Relaxed structures: Fm-3m HfC(100) on Fm-3m CaO(100)

5 cells of HfC(100) on 5 of CaO(100), with [03-1] along [01-3]; the film is strained by +3.5% and +3.5% in the plane and −1.1% along its normal. The learned potential PET-MAD placed the film on the substrate, for up to three pairs of terminations. DFT then relaxed up to 6 Å on each side of the interface, with the rest of the substrate held and the rest of the film rigid, and the same atoms of each slab alone.

The interface (25 C, 40 Ca, 25 Hf and 40 O atoms), relaxed in r2SCAN+rVV10:
130
Lattice="3.3892 6.7783 0 -6.7783 3.3892 0 0 0 43.2" pbc="T T F"
Ca -1.694 1.692 7.178
O -3.39 3.386 7.208
O -0.001 3.386 7.208
Ca -5.083 5.081 7.178
Ca -1.694 5.081 7.178
Ca 1.696 5.081 7.178
O -3.39 6.775 7.208
O -0.001 6.775 7.208
O 3.389 6.775 7.208
Ca -1.694 8.47 7.178
Ca -6.778 3.388 9.543
Ca -3.389 3.388 9.543
Ca 0.001 3.388 9.543
Ca -3.389 6.777 9.543
Ca 0.001 6.777 9.543
O -1.695 1.694 9.553
O -5.085 5.084 9.553
O -1.695 5.084 9.553
O 1.694 5.084 9.553
O -1.695 8.473 9.553
O 0 0 11.935
Ca -1.695 1.695 11.935
O -3.389 3.389 11.935
O 0 3.389 11.935
Ca -5.084 5.084 11.935
Ca -1.695 5.084 11.935
Ca 1.695 5.084 11.935
O -3.389 6.778 11.935
O 0 6.778 11.935
Ca -1.695 8.473 11.935
Ca 0 0 14.332
O -1.695 1.695 14.332
Ca -3.389 3.389 14.332
Ca 0 3.389 14.332
O -5.084 5.084 14.332
O -1.695 5.084 14.332
O 1.695 5.084 14.332
Ca -3.389 6.778 14.332
Ca 0 6.778 14.332
O -1.695 8.473 14.332
O 0 0 16.728
Ca -1.695 1.695 16.728
O -3.389 3.389 16.728
O 0 3.389 16.728
Ca -5.084 5.084 16.728
Ca -1.695 5.084 16.728
Ca 1.695 5.084 16.728
O -3.389 6.778 16.728
O 0 6.778 16.728
Ca -1.695 8.473 16.728
Ca 0 0 19.125
O -1.695 1.695 19.125
Ca -3.389 3.389 19.125
Ca 0 3.389 19.125
O -5.084 5.084 19.125
O -1.695 5.084 19.125
O 1.695 5.084 19.125
Ca -3.389 6.778 19.125
Ca 0 6.778 19.125
O -1.695 8.473 19.125
Ca -1.694 5.084 21.432
O 0 0 21.474
Ca -1.682 1.677 21.525
O -3.347 3.422 21.544
O -0.032 3.431 21.545
Ca -5.101 5.071 21.525
Ca 1.712 5.097 21.525
O -3.356 6.737 21.545
O -0.041 6.746 21.545
Ca -1.707 8.491 21.525
O -1.714 1.648 23.794
O -5.13 5.104 23.794
O 1.742 5.064 23.794
O -1.674 8.521 23.794
Ca -3.364 3.34 23.921
Ca 0.05 3.414 23.921
Ca -3.439 6.753 23.922
Ca -0.025 6.829 23.922
Ca 0 0 23.987
O -1.694 5.085 24.511
Hf -1.694 5.085 26.674
C 0.001 0.002 26.922
C -2.079 2.711 26.911
C 0.681 4.7 26.911
C -4.068 5.472 26.911
C -1.307 7.46 26.911
Hf 0.397 2.353 27.028
Hf -4.426 2.995 27.028
Hf 1.038 7.176 27.028
Hf -3.784 7.817 27.028
Hf 0.001 0.002 29.212
C 0.329 2.376 29.183
Hf -2.026 2.761 29.186
C -4.403 3.062 29.183
Hf 0.631 4.753 29.186
C -1.694 5.085 29.198
Hf -4.018 5.418 29.186
C 1.016 7.108 29.183
Hf -1.361 7.41 29.186
C -3.717 7.795 29.183
C 0.002 0.003 31.477
Hf 0.34 2.373 31.478
C -2.032 2.715 31.477
Hf -4.405 3.051 31.478
C 0.68 4.748 31.477
Hf -1.694 5.085 31.478
C -4.065 5.426 31.477
Hf 1.017 7.118 31.478
C -1.354 7.459 31.477
Hf -3.728 7.796 31.478
Hf -2.031 2.713 33.74
Hf -6.776 3.391 33.74
Hf 0.68 4.747 33.74
Hf -4.065 5.424 33.74
Hf -1.353 7.458 33.74
C 0.338 2.372 33.782
C -4.407 3.05 33.782
C -1.696 5.084 33.782
C 1.016 7.117 33.782
C -3.729 7.795 33.782
Hf 0.339 2.373 35.965
C -2.033 2.711 36.035
Hf -4.406 3.05 35.965
C -6.778 3.389 36.035
C 0.679 4.744 36.035
Hf -1.694 5.084 35.965
C -4.066 5.422 36.035
Hf 1.017 7.117 35.965
C -1.355 7.455 36.035
Hf -3.728 7.795 35.965

The strained slab of Fm-3m HfC(100) alone (25 C and 25 Hf atoms), relaxed in r2SCAN+rVV10:
50
Lattice="3.3892 6.7783 0 -6.7783 3.3892 0 0 0 22.4" pbc="T T F"
C 0.002 0.003 6.662
Hf 0.341 2.375 6.711
C -2.032 2.714 6.662
Hf -4.404 3.053 6.711
C 0.679 4.747 6.662
Hf -1.693 5.087 6.711
C -4.065 5.425 6.662
Hf 1.019 7.12 6.711
C -1.354 7.459 6.662
Hf -3.726 7.798 6.711
Hf 0.002 0.003 8.919
C 0.341 2.375 8.902
Hf -2.032 2.714 8.919
C -4.404 3.053 8.902
Hf 0.68 4.748 8.919
C -1.693 5.086 8.902
Hf -4.065 5.426 8.919
C 1.018 7.12 8.902
Hf -1.354 7.459 8.919
C -3.727 7.798 8.902
C 0.003 0.004 11.2
Hf 0.34 2.374 11.2
C -2.031 2.716 11.2
Hf -4.404 3.052 11.2
C 0.68 4.749 11.2
Hf -1.693 5.086 11.2
C -4.064 5.427 11.2
Hf 1.018 7.119 11.2
C -1.353 7.46 11.2
Hf -3.727 7.797 11.2
C 0.339 2.373 13.505
Hf -2.03 2.714 13.463
C -4.406 3.051 13.505
Hf -6.775 3.392 13.463
Hf 0.681 4.748 13.463
C -1.695 5.085 13.505
Hf -4.064 5.425 13.463
C 1.017 7.118 13.505
Hf -1.353 7.459 13.463
C -3.728 7.796 13.505
Hf 0.34 2.374 15.688
Hf -4.405 3.052 15.688
Hf -1.694 5.085 15.688
Hf 1.018 7.119 15.688
Hf -3.727 7.796 15.688
C -2.032 2.712 15.757
C -6.777 3.389 15.757
C 0.679 4.745 15.757
C -4.066 5.423 15.757
C -1.354 7.457 15.757
